Relaxed surfaces of InPS4 (I-4)

Miller indices refer to the conventional cell with roughly a = 5.6 Å, c = 9.0 Å. A slab's termination, or an adsorbate's site, needn't be the most stable one. Unless it was free, the lattice is the bulk crystal's, which may come from another functional.

A (100) slab (5 In, 5 P and 20 S atoms), relaxed in r2SCAN+rVV10:
30
Lattice="5.6526 0 0 0 9.027 0 0 0 28.351" pbc="T T F"
S 4.835 5.431 7.238
S 1.787 7.444 7.447
P 0.331 6.625 8.455
In 3.191 5.458 9.062
S 4.515 7.842 9.394
S 1.736 1.203 9.934
S 1.016 5.533 10.086
S 4.187 3.379 10.257
P 2.837 2.274 11.299
In 0.045 9.021 11.309
S 1.477 3.277 12.467
S 3.898 1.099 12.617
S 4.555 5.681 12.837
S 1.357 7.857 13.085
In 2.826 4.474 14.176
P 0 6.782 14.176
S 4.296 7.857 15.266
S 1.098 5.681 15.514
S 1.755 1.099 15.734
S 4.176 3.277 15.884
In 5.608 9.021 17.042
P 2.815 2.274 17.052
S 1.466 3.379 18.094
S 4.637 5.533 18.265
S 3.917 1.203 18.417
S 1.138 7.842 18.957
In 2.461 5.458 19.289
P 5.321 6.625 19.896
S 3.866 7.444 20.905
S 0.818 5.431 21.113

A (112) slab (5 In, 5 P and 20 S atoms), relaxed in r2SCAN+rVV10 with the first 12 atoms held:
30
Lattice="6.0289 0 0 0 7.994 0 0 0 29.1726" pbc="T T F"
In 0.729 0 12.174
P 3.743 1.999 12.174
S 1.788 2.18 12.755
S 4.672 3.73 12.753
S 4.431 0.267 13.026
S 1.433 5.814 13.155
In 4.108 3.997 15.166
P 1.094 5.996 15.166
S 5.167 6.178 15.747
S 2.022 7.727 15.745
S 1.781 4.264 16.018
S 4.812 1.817 16.147
S 1.605 5.139 7.561
S 4.657 6.125 9.12
P 0.637 5.737 9.258
In 3.202 4.138 9.389
S 1.41 7.59 9.788
S 4.072 1.896 10.128
S 1.032 4.264 10.609
In 1.463 0.022 18.168
P 4.451 2.007 18.152
S 2.505 2.214 18.73
S 5.44 3.713 18.741
S 5.153 0.307 19.038
S 1.955 5.83 19.252
In 4.134 4.76 20.538
P 1.533 6.125 21.354
S 5.555 6.354 21.748
S 2.179 4.227 21.943
S 2.457 7.674 22.049

A (121) slab (5 In, 5 P and 20 S atoms), relaxed in r2SCAN+rVV10 with the first 10 atoms held:
30
Lattice="6.0289 0 0 1.9209 9.8266 0 0 0 26.3053" pbc="T T F"
P 5.664 5.172 11.43
S 3.709 4.716 11.832
In 5.3 8.719 12.039
S 2.973 8.049 12.629
S 0.704 1.469 12.88
S 6.593 5.347 13.247
P 2.285 9.532 13.864
S 6.359 9.075 14.267
In 6.029 3.252 14.473
S 3.702 2.582 15.063
S 5.746 9.035 7.802
S 3.414 2.498 8.028
S 2.93 6.235 7.973
In 1.872 8.164 8.87
P 3.096 0.716 8.985
S 1.047 0.54 9.246
In 2.686 4.388 9.547
S 6.364 3.733 10.171
S 5.825 6.966 10.369
S 4.06 0.911 10.788
S 3.211 5.84 14.882
S 3.206 9.596 15.677
P 3.025 4.223 16.137
S 1.084 3.712 16.631
In 3.126 7.265 16.907
S 6.658 7 17.535
S 3.823 4.829 17.896
P 6.06 8.718 18.326
S 5.197 0.419 18.7
S 4.129 8.708 18.803

A (301) slab (6 In, 6 P and 24 S atoms), relaxed in r2SCAN+rVV10 with the first 14 atoms held:
36
Lattice="5.6526 0 0 -2.8263 13.8323 0 0 0 26.4001" pbc="T T F"
S -1.473 12.326 11.552
S 3.922 0.876 11.663
S 1.473 3.042 11.852
In 0 8.837 11.943
P 2.826 11.046 12.404
S 4.557 5.27 12.703
S 1.353 7.33 13.396
S -1.731 9.713 13.508
S 1.473 11.878 13.697
In 2.826 3.841 13.787
P 0 6.05 14.248
S 1.731 0.274 14.548
S 4.179 2.334 15.241
S 1.096 4.717 15.352
S -0.755 6.15 7.183
S 1.834 8.106 7.725
P 0.377 7.125 8.594
S 1.839 1.492 9.039
In 3.227 6.015 8.975
S -1.084 8.191 9.709
S 4.271 3.668 9.754
S 1.075 5.78 10.013
P 2.974 2.36 10.52
S 1.792 10.21 10.831
In 0.513 0.672 10.944
S -1.325 6.924 15.512
In 2.78 12.857 15.694
S 1.807 9.02 16.089
P 2.709 1.171 16.189
In -0.341 8.786 17.152
S -1.703 11.163 17.246
S 0.981 13.547 17.193
S 1.5 1.994 17.447
P 2.499 9.771 17.897
S 3.616 8.335 18.854
S 1.022 10.34 19.053
